Relaxed structures: Al0.4375Ga0.5625N/Al0.625Ga0.375N on AlN(0001)

Each layer is strained to the substrate's lattice, and an alloy is one quasirandom cell.

A superlattice of the two layers (Al25Ga23N48), relaxed in r2SCAN:
96
Lattice="6.204 0 0 -3.102 5.3728 0 0 0 30.6452" pbc="T T T"
N 0.033 1.804 0.616
N 3.065 1.807 0.605
N 1.552 4.441 0.681
N -1.554 4.479 0.702
Al 1.554 0.902 1.265
Ga 4.646 0.904 1.275
Al -0.002 3.573 1.26
Al 3.101 3.569 1.269
N 0 3.577 3.14
N 1.589 0.916 3.157
N 4.616 0.914 3.222
N 3.101 3.534 3.157
Ga 0.008 1.791 3.829
Al 3.094 1.794 3.835
Ga -1.553 4.475 3.817
Ga 1.553 4.465 3.833
N 3.096 1.828 5.734
N 0.004 1.792 5.764
N -1.584 4.458 5.768
N 1.581 4.453 5.788
Ga 1.555 0.892 6.425
Ga 4.647 0.898 6.413
Ga -0.006 3.583 6.434
Al 3.106 3.576 6.403
N 3.143 3.601 8.294
N 1.52 0.873 8.38
N 4.688 0.915 8.363
N -0.034 3.563 8.389
Al 0.006 1.791 8.992
Ga 3.101 1.801 8.989
Al -1.556 4.474 8.993
Ga 1.563 4.47 8.989
N 0.037 1.808 10.882
N 3.071 1.815 10.929
N 1.56 4.437 10.939
N -1.555 4.476 10.9
Al 1.55 0.893 11.517
Ga 4.659 0.901 11.539
Al -0.005 3.578 11.511
Al 3.111 3.581 11.544
N 1.586 0.915 13.409
N 3.107 3.54 13.434
N -0.002 3.577 13.398
N 4.623 0.918 13.478
Ga 0.01 1.789 14.099
Al 3.095 1.788 14.089
Ga -1.548 4.483 14.085
Ga 1.551 4.473 14.089
N 3.098 1.748 15.993
N -1.55 4.521 16.032
N 1.55 4.517 16.035
N 0.003 1.751 16.053
Al 1.557 0.903 16.663
Al 4.646 0.904 16.654
Ga -0.001 3.581 16.668
Ga 3.102 3.572 16.654
N 1.554 0.935 18.565
N 4.65 0.936 18.56
N -0.001 3.549 18.603
N 3.102 3.545 18.594
Al -0.001 1.786 19.2
Al 3.102 1.787 19.205
Ga -1.553 4.484 19.234
Ga 1.552 4.485 19.231
N -0.001 1.83 21.089
N 3.102 1.831 21.092
N -1.552 4.442 21.185
N 1.551 4.442 21.183
Ga 1.55 0.908 21.773
Ga 4.653 0.907 21.773
Al 0 3.574 21.775
Al 3.101 3.575 21.777
N 1.55 0.903 23.719
N 4.652 0.902 23.719
N 0 3.574 23.673
N 3.101 3.575 23.674
Al -0.001 1.793 24.306
Al 3.101 1.793 24.306
Al -1.552 4.475 24.277
Al 1.55 4.475 24.279
N -0.002 1.752 26.191
N 3.101 1.752 26.19
N -1.551 4.519 26.161
N 1.549 4.519 26.165
Al 1.55 0.899 26.816
Al 4.652 0.9 26.819
Ga -0.003 3.582 26.82
Ga 3.102 3.583 26.817
N 1.549 0.933 28.714
N 4.652 0.935 28.723
N -0.004 3.546 28.759
N 3.103 3.546 28.754
Al 0.002 1.782 29.364
Al 3.098 1.783 29.359
Ga -1.553 4.488 29.395
Ga 1.551 4.485 29.384
